Relaxed structures: I4/mmm Ba2ZrS4(001) on Fd-3m Si(100)

5 cells of Ba2ZrS4(001) on 9 of Si(100), with [120] along [011]; the film is strained by +3.9% and +3.9% in the plane and −1.8% along its normal. The learned potential PET-MAD placed the film on the substrate, for up to three pairs of terminations. DFT then relaxed up to 6 Å on each side of the interface, with the rest of the substrate held and the rest of the film rigid, and the same atoms of each slab alone.

The interface (30 Ba, 18 H, 60 S, 153 Si and 15 Zr atoms), relaxed in r2SCAN+rVV10:
276
Lattice="11.5209 0 0 0 11.5209 0 0 0 60.48" pbc="T T F"
H 1.923 1.66 7.491
H 5.763 1.66 7.491
H 9.603 1.66 7.491
H 1.923 5.5 7.491
H 5.763 5.5 7.491
H 9.603 5.5 7.491
H 1.923 9.34 7.491
H 5.763 9.34 7.491
H 9.603 9.34 7.491
H 1.915 3.691 8.641
H 5.755 3.691 8.641
H 9.595 3.691 8.641
H 1.915 7.531 8.641
H 5.755 7.531 8.641
H 9.595 7.531 8.641
H 1.915 11.371 8.641
H 5.755 11.371 8.641
H 9.595 11.371 8.641
Si 1.92 2.223 8.865
Si 5.76 2.223 8.865
Si 9.6 2.223 8.865
Si 1.92 6.063 8.865
Si 5.76 6.063 8.865
Si 9.6 6.063 8.865
Si 1.92 9.904 8.865
Si 5.76 9.904 8.865
Si 9.6 9.904 8.865
Si 3.839 1.896 10.156
Si 7.679 1.896 10.156
Si 11.52 1.896 10.156
Si 3.839 5.736 10.156
Si 7.679 5.736 10.156
Si 11.52 5.736 10.156
Si 3.839 9.576 10.156
Si 7.679 9.576 10.156
Si 11.52 9.576 10.156
Si 0 3.818 11.513
Si 3.841 3.818 11.513
Si 7.681 3.818 11.513
Si 0 7.658 11.513
Si 3.841 7.658 11.513
Si 7.681 7.658 11.513
Si 0 11.498 11.513
Si 3.841 11.498 11.513
Si 7.681 11.498 11.513
Si 1.92 0.002 12.869
Si 5.76 0.002 12.869
Si 9.6 0.002 12.869
Si 1.92 3.842 12.869
Si 5.76 3.842 12.869
Si 9.6 3.842 12.869
Si 1.92 7.683 12.869
Si 5.76 7.683 12.869
Si 9.6 7.683 12.869
Si 1.92 1.92 14.223
Si 5.76 1.92 14.223
Si 9.601 1.92 14.223
Si 1.92 5.76 14.223
Si 5.76 5.76 14.223
Si 9.601 5.76 14.223
Si 1.92 9.601 14.223
Si 5.76 9.601 14.223
Si 9.601 9.601 14.223
Si 0 1.92 15.581
Si 3.84 1.92 15.581
Si 7.681 1.92 15.581
Si 0 5.76 15.581
Si 3.84 5.76 15.581
Si 7.681 5.76 15.581
Si 0 9.601 15.581
Si 3.84 9.601 15.581
Si 7.681 9.601 15.581
Si 0 0 16.939
Si 3.84 0 16.939
Si 7.681 0 16.939
Si 0 3.84 16.939
Si 3.84 3.84 16.939
Si 7.681 3.84 16.939
Si 0 7.681 16.939
Si 3.84 7.681 16.939
Si 7.681 7.681 16.939
Si 1.92 0 18.296
Si 5.76 0 18.296
Si 9.601 0 18.296
Si 1.92 3.84 18.296
Si 5.76 3.84 18.296
Si 9.601 3.84 18.296
Si 1.92 7.681 18.296
Si 5.76 7.681 18.296
Si 9.601 7.681 18.296
Si 1.92 1.92 19.654
Si 5.76 1.92 19.654
Si 9.601 1.92 19.654
Si 1.92 5.76 19.654
Si 5.76 5.76 19.654
Si 9.601 5.76 19.654
Si 1.92 9.601 19.654
Si 5.76 9.601 19.654
Si 9.601 9.601 19.654
Si 0 1.92 21.012
Si 3.84 1.92 21.012
Si 7.681 1.92 21.012
Si 0 5.76 21.012
Si 3.84 5.76 21.012
Si 7.681 5.76 21.012
Si 0 9.601 21.012
Si 3.84 9.601 21.012
Si 7.681 9.601 21.012
Si 0 0 22.37
Si 3.84 0 22.37
Si 7.681 0 22.37
Si 0 3.84 22.37
Si 3.84 3.84 22.37
Si 7.681 3.84 22.37
Si 0 7.681 22.37
Si 3.84 7.681 22.37
Si 7.681 7.681 22.37
Si 1.92 0 23.727
Si 5.76 0 23.727
Si 9.601 0 23.727
Si 1.92 3.84 23.727
Si 5.76 3.84 23.727
Si 9.601 3.84 23.727
Si 1.92 7.681 23.727
Si 5.76 7.681 23.727
Si 9.601 7.681 23.727
Si 1.92 1.92 25.085
Si 5.76 1.92 25.085
Si 9.601 1.92 25.085
Si 1.92 5.76 25.085
Si 5.76 5.76 25.085
Si 9.601 5.76 25.085
Si 1.92 9.601 25.085
Si 5.76 9.601 25.085
Si 9.601 9.601 25.085
Si 7.678 1.86 26.417
Si 0.005 2.003 26.412
Si 7.689 5.807 26.411
Si 7.676 9.595 26.363
Si 3.846 1.928 26.514
Si 0 5.719 26.481
Si 3.838 5.744 26.485
Si -0.001 9.617 26.458
Si 3.838 9.593 26.486
Si 0.022 0.097 27.724
Si 7.684 3.836 27.665
Si 7.696 7.744 27.758
Si 11.519 7.672 27.829
Si 7.66 11.434 27.779
Si 0.039 3.822 27.919
Si 3.788 3.856 27.927
Si 3.856 7.663 27.864
Si 3.866 11.502 27.884
Si 9.612 0.044 29.04
Si 9.533 3.698 29.137
Si 5.828 3.915 29.13
Si 1.903 0.112 29.174
Si 1.933 7.522 29.235
Si 5.835 7.68 29.155
Si 9.591 7.746 29.197
Si 5.785 11.295 29.284
Si 1.9 3.783 29.417
Si 6.664 1.871 29.824
Si 8.732 5.708 29.925
Si 1.101 9.569 29.857
Si 10.303 9.736 30.343
Si 8.93 1.802 30.43
Si 6.445 5.796 30.447
Si 6.389 9.372 30.677
Si 1.613 1.822 30.797
Si 1.973 5.769 30.793
S 0.294 6.023 32.237
S 3.304 1.601 32.299
S 4.973 9.005 32.38
S 9.987 10.316 32.391
S 7.492 3.718 32.572
Ba 4.399 4.774 32.841
Ba 6.448 0.459 32.91
Ba 10.782 2.948 32.855
Ba 8.723 7.396 32.867
Ba 1.859 9.726 32.962
S 0.64 0.469 34.843
S 2.983 7.293 34.806
S 1.819 3.88 34.897
S 6.424 6.238 34.905
S 7.579 9.639 34.93
S 8.765 1.514 34.974
Zr 2.971 1.588 35.027
Zr 7.586 3.883 34.982
S 9.871 5.095 35.009
Zr 0.69 6.169 35.027
Zr 5.263 8.507 34.997
S 11.096 8.463 35.036
S 5.269 2.684 35.075
S 4.084 10.819 35.083
Zr 9.904 10.772 35.056
Ba 6.423 0.412 37.118
Ba 11.032 2.716 37.118
Ba 4.119 5.02 37.118
Ba 8.728 7.325 37.118
Ba 1.815 9.629 37.118
S 2.966 1.566 37.505
S 7.574 3.87 37.505
S 0.661 6.175 37.505
S 5.27 8.479 37.505
S 9.878 10.783 37.505
S 6.425 0.41 40.165
S 11.033 2.714 40.165
S 4.121 5.018 40.165
S 8.729 7.322 40.165
S 1.816 9.626 40.165
Ba 2.966 1.563 40.553
Ba 7.575 3.867 40.553
Ba 0.662 6.171 40.553
Ba 5.271 8.476 40.553
Ba 9.879 10.78 40.553
S 0.658 0.41 42.706
Zr 6.424 0.414 42.704
S 8.728 1.563 42.704
S 5.267 2.715 42.706
Zr 11.032 2.718 42.704
S 1.815 3.868 42.704
Zr 4.12 5.022 42.704
S 9.875 5.019 42.706
S 6.424 6.172 42.704
S 2.962 7.323 42.706
Zr 8.728 7.326 42.704
S 11.032 8.476 42.704
Zr 1.815 9.63 42.704
S 7.571 9.627 42.706
S 4.12 10.78 42.704
Ba 2.967 1.564 44.857
Ba 7.575 3.868 44.857
Ba 0.663 6.173 44.857
Ba 5.271 8.477 44.857
Ba 9.88 10.781 44.857
S 6.422 0.414 45.245
S 11.03 2.718 45.245
S 4.118 5.023 45.245
S 8.726 7.327 45.245
S 1.814 9.631 45.245
S 2.969 1.562 47.904
S 7.577 3.866 47.904
S 0.664 6.17 47.904
S 5.273 8.474 47.904
S 9.881 10.778 47.904
Ba 6.423 0.411 48.292
Ba 11.031 2.715 48.292
Ba 4.119 5.019 48.292
Ba 8.727 7.324 48.292
Ba 1.814 9.628 48.292
S 0.666 0.41 50.451
Zr 2.98 1.566 50.484
S 8.731 1.561 50.452
S 5.274 2.714 50.451
S 1.818 3.865 50.452
Zr 7.589 3.87 50.484
S 9.883 5.018 50.451
Zr 0.676 6.174 50.484
S 6.427 6.169 50.452
S 2.97 7.322 50.451
Zr 5.285 8.478 50.484
S 11.035 8.473 50.452
S 7.579 9.626 50.451
S 4.122 10.777 50.452
Zr 9.893 10.783 50.484
Ba 6.437 0.407 52.493
Ba 11.045 2.711 52.493
Ba 4.133 5.016 52.493
Ba 8.741 7.32 52.493
Ba 1.828 9.624 52.493
S 2.953 1.559 52.978
S 7.561 3.863 52.978
S 0.648 6.168 52.978
S 5.257 8.472 52.978
S 9.865 10.776 52.978

The strained slab of I4/mmm Ba2ZrS4(001) alone (30 Ba, 60 S and 15 Zr atoms), relaxed in r2SCAN+rVV10:
105
Lattice="11.5209 0 0 0 11.5209 0 0 0 33.6" pbc="T T F"
S 2.763 1.694 6.536
S 7.684 3.643 6.522
S 0.806 5.917 6.53
S 5.51 8.723 6.528
S 9.739 10.67 6.538
Ba 6.616 0.36 6.994
Ba 11.077 2.857 6.998
Ba 3.875 4.853 6.981
Ba 8.607 7.577 6.987
Ba 1.818 9.787 7.012
S 6.374 6.163 8.944
Zr 2.982 1.584 9.045
S 5.268 2.712 9.02
Zr 7.575 3.895 8.974
S 9.849 5.105 9.027
Zr 0.644 6.198 9.02
S 2.965 7.376 8.956
Zr 5.266 8.488 9.009
S 11.07 8.497 8.988
S 4.107 10.806 9.026
S 0.656 0.419 9.051
S 8.767 1.579 9.113
Zr 9.882 10.826 9.055
S 1.811 3.88 9.199
S 7.588 9.64 9.199
Ba 6.431 0.415 11.209
Ba 11.04 2.719 11.209
Ba 4.127 5.023 11.209
Ba 8.735 7.327 11.209
Ba 1.823 9.631 11.209
S 2.973 1.569 11.597
S 7.582 3.873 11.597
S 0.669 6.177 11.597
S 5.277 8.482 11.597
S 9.886 10.786 11.597
S 6.433 0.412 14.257
S 11.041 2.716 14.257
S 4.128 5.021 14.257
S 8.737 7.325 14.257
S 1.824 9.629 14.257
Ba 2.974 1.566 14.645
Ba 7.583 3.87 14.645
Ba 0.67 6.174 14.645
Ba 5.278 8.478 14.645
Ba 9.887 10.782 14.645
S 0.666 0.413 16.797
Zr 6.432 0.416 16.796
S 8.736 1.566 16.796
S 5.274 2.717 16.797
Zr 11.04 2.72 16.796
S 1.823 3.87 16.796
Zr 4.128 5.024 16.796
S 9.883 5.021 16.797
S 6.432 6.174 16.796
S 2.97 7.325 16.797
Zr 8.736 7.329 16.796
S 11.04 8.479 16.796
Zr 1.823 9.633 16.796
S 7.579 9.63 16.797
S 4.127 10.783 16.796
Ba 2.975 1.567 18.948
Ba 7.583 3.871 18.948
Ba 0.671 6.175 18.948
Ba 5.279 8.479 18.948
Ba 9.887 10.784 18.948
S 6.43 0.417 19.336
S 11.038 2.721 19.336
S 4.125 5.025 19.336
S 8.734 7.329 19.336
S 1.821 9.634 19.336
S 2.976 1.564 21.996
S 7.585 3.869 21.996
S 0.672 6.173 21.996
S 5.28 8.477 21.996
S 9.889 10.781 21.996
Ba 6.431 0.414 22.384
Ba 11.039 2.718 22.384
Ba 4.126 5.022 22.384
Ba 8.735 7.326 22.384
Ba 1.822 9.63 22.384
S 0.674 0.412 24.542
S 8.738 1.563 24.544
S 5.282 2.716 24.542
S 1.826 3.868 24.544
S 9.891 5.021 24.542
S 6.434 6.172 24.544
S 2.978 7.325 24.542
S 11.043 8.476 24.544
S 7.586 9.629 24.542
S 4.13 10.78 24.544
Zr 2.988 1.568 24.576
Zr 7.597 3.873 24.576
Zr 0.684 6.177 24.576
Zr 5.292 8.481 24.576
Zr 9.901 10.785 24.576
Ba 6.444 0.41 26.585
Ba 11.053 2.714 26.585
Ba 4.14 5.018 26.585
Ba 8.749 7.322 26.585
Ba 1.836 9.627 26.585
S 2.96 1.562 27.07
S 7.569 3.866 27.07
S 0.656 6.17 27.07
S 5.265 8.474 27.07
S 9.873 10.778 27.07
